Relaxed structures: Ti3AlN2

In Ti3AlN2, every Ti atom was replaced by V, Cr or Nb. Each began in the structure of Ti3AlN2, and the atoms and the lattice relaxed within its symmetry.

Ti3AlN2 (P63/mmc), relaxed in PBEsol:
{"group": "P6_3/mmc", "cell": {"a": 2.971, "c": 18.323}, "sites": [["Al", "2b", 0, 0, 0.25], ["N", "4f", "1/3", "2/3", 0.5676], ["Ti", "2a", 0, 0, 0], ["Ti", "4f", "1/3", "2/3", 0.1285]]}

Ti3AlN2 (P63/mmc), relaxed in r2SCAN+rVV10:
{"group": "P6_3/mmc", "cell": {"a": 2.975, "c": 18.458}, "sites": [["Al", "2b", 0, 0, 0.25], ["N", "4f", "1/3", "2/3", 0.5672], ["Ti", "2a", 0, 0, 0], ["Ti", "4f", "1/3", "2/3", 0.1294]]}

Ti3AlN2 (P63/mmc), relaxed in HSEsol:
{"group": "P6_3/mmc", "cell": {"a": 2.946, "c": 18.281}, "sites": [["Al", "2b", 0, 0, 0.25], ["N", "4f", "1/3", "2/3", 0.5673], ["Ti", "2a", 0, 0, 0], ["Ti", "4f", "1/3", "2/3", 0.1292]]}

Ti3AlN2 (P63/mmc), relaxed in HSE06:
{"group": "P6_3/mmc", "cell": {"a": 2.964, "c": 18.4}, "sites": [["Al", "2b", 0, 0, 0.25], ["N", "4f", "1/3", "2/3", 0.5672], ["Ti", "2a", 0, 0, 0], ["Ti", "4f", "1/3", "2/3", 0.1294]]}

V3AlN2 (P63/mmc), relaxed in PBEsol:
{"group": "P6_3/mmc", "cell": {"a": 2.856, "c": 17.796}, "sites": [["Al", "2b", 0, 0, 0.25], ["N", "4f", "1/3", "2/3", 0.5679], ["V", "2a", 0, 0, 0], ["V", "4f", "1/3", "2/3", 0.128]]}

V3AlN2 (P63/mmc), relaxed in r2SCAN+rVV10:
{"group": "P6_3/mmc", "cell": {"a": 2.858, "c": 17.911}, "sites": [["Al", "2b", 0, 0, 0.25], ["N", "4f", "1/3", "2/3", 0.5677], ["V", "2a", 0, 0, 0], ["V", "4f", "1/3", "2/3", 0.1286]]}

V3AlN2 (P63/mmc), relaxed in HSE06:
{"group": "P6_3/mmc", "cell": {"a": 2.845, "c": 17.828}, "sites": [["Al", "2b", 0, 0, 0.25], ["N", "4f", "1/3", "2/3", 0.5675], ["V", "2a", 0, 0, 0], ["V", "4f", "1/3", "2/3", 0.1278]]}

Cr3AlN2 (P63/mmc), spin-polarized, relaxed in PBEsol:
{"group": "P6_3/mmc", "cell": {"a": 2.789, "c": 17.722}, "sites": [["Al", "2b", 0, 0, 0.25], ["Cr", "2a", 0, 0, 0], ["Cr", "4f", "1/3", "2/3", 0.1313], ["N", "4f", "1/3", "2/3", 0.5696]]}

Cr3AlN2 (P63/mmc), spin-polarized, relaxed in r2SCAN+rVV10:
{"group": "P6_3/mmc", "cell": {"a": 2.892, "c": 17.763}, "sites": [["Al", "2b", 0, 0, 0.25], ["Cr", "2a", 0, 0, 0], ["Cr", "4f", "1/3", "2/3", 0.1312], ["N", "4f", "1/3", "2/3", 0.5701]]}

Cr3AlN2 (P63/mmc), spin-polarized, relaxed in HSE06:
{"group": "P6_3/mmc", "cell": {"a": 2.925, "c": 18.132}, "sites": [["Al", "2b", 0, 0, 0.25], ["Cr", "2a", 0, 0, 0], ["Cr", "4f", "1/3", "2/3", 0.1292], ["N", "4f", "1/3", "2/3", 0.569]]}

Nb3AlN2 (P63/mmc), relaxed in PBEsol:
{"group": "P6_3/mmc", "cell": {"a": 3.076, "c": 18.899}, "sites": [["Al", "2b", 0, 0, 0.25], ["N", "4f", "1/3", "2/3", 0.5671], ["Nb", "2a", 0, 0, 0], ["Nb", "4f", "1/3", "2/3", 0.1311]]}

Nb3AlN2 (P63/mmc), relaxed in r2SCAN+rVV10:
{"group": "P6_3/mmc", "cell": {"a": 3.081, "c": 19.062}, "sites": [["Al", "2b", 0, 0, 0.25], ["N", "4f", "1/3", "2/3", 0.5667], ["Nb", "2a", 0, 0, 0], ["Nb", "4f", "1/3", "2/3", 0.1319]]}

Nb3AlN2 (P63/mmc), relaxed in HSEsol:
{"group": "P6_3/mmc", "cell": {"a": 3.059, "c": 18.851}, "sites": [["Al", "2b", 0, 0, 0.25], ["N", "4f", "1/3", "2/3", 0.5663], ["Nb", "2a", 0, 0, 0], ["Nb", "4f", "1/3", "2/3", 0.1308]]}

Nb3AlN2 (P63/mmc), relaxed in HSE06:
{"group": "P6_3/mmc", "cell": {"a": 3.074, "c": 18.948}, "sites": [["Al", "2b", 0, 0, 0.25], ["N", "4f", "1/3", "2/3", 0.5662], ["Nb", "2a", 0, 0, 0], ["Nb", "4f", "1/3", "2/3", 0.131]]}

Cr3AlN2 (P63/mmc), held on the lattice of Ti3AlN2, spin-polarized, relaxed in r2SCAN:
{"group": "P6_3/mmc", "cell": {"a": 2.981, "c": 18.484}, "sites": [["Al", "2b", 0, 0, 0.25], ["Cr", "2a", 0, 0, 0], ["Cr", "4f", "1/3", "2/3", 0.1281], ["N", "4f", "1/3", "2/3", 0.5692]]}

Cr3AlN2 (P63/mmc), held on the lattice of Ti3AlN2, spin-polarized, relaxed in PBEsol:
{"group": "P6_3/mmc", "cell": {"a": 2.971, "c": 18.323}, "sites": [["Al", "2b", 0, 0, 0.25], ["Cr", "2a", 0, 0, 0], ["Cr", "4f", "1/3", "2/3", 0.1243], ["N", "4f", "1/3", "2/3", 0.5688]]}

Cr3AlN2 (P63/mmc), held on the lattice of Ti3AlN2, spin-polarized, relaxed in r2SCAN+rVV10:
{"group": "P6_3/mmc", "cell": {"a": 2.975, "c": 18.458}, "sites": [["Al", "2b", 0, 0, 0.25], ["Cr", "2a", 0, 0, 0], ["Cr", "4f", "1/3", "2/3", 0.1282], ["N", "4f", "1/3", "2/3", 0.5691]]}

Cr3AlN2 (P63/mmc), held on the lattice of Ti3AlN2, spin-polarized, relaxed in HSE06:
{"group": "P6_3/mmc", "cell": {"a": 2.964, "c": 18.402}, "sites": [["Al", "2b", 0, 0, 0.25], ["Cr", "2a", 0, 0, 0], ["Cr", "4f", "1/3", "2/3", 0.128], ["N", "4f", "1/3", "2/3", 0.5686]]}
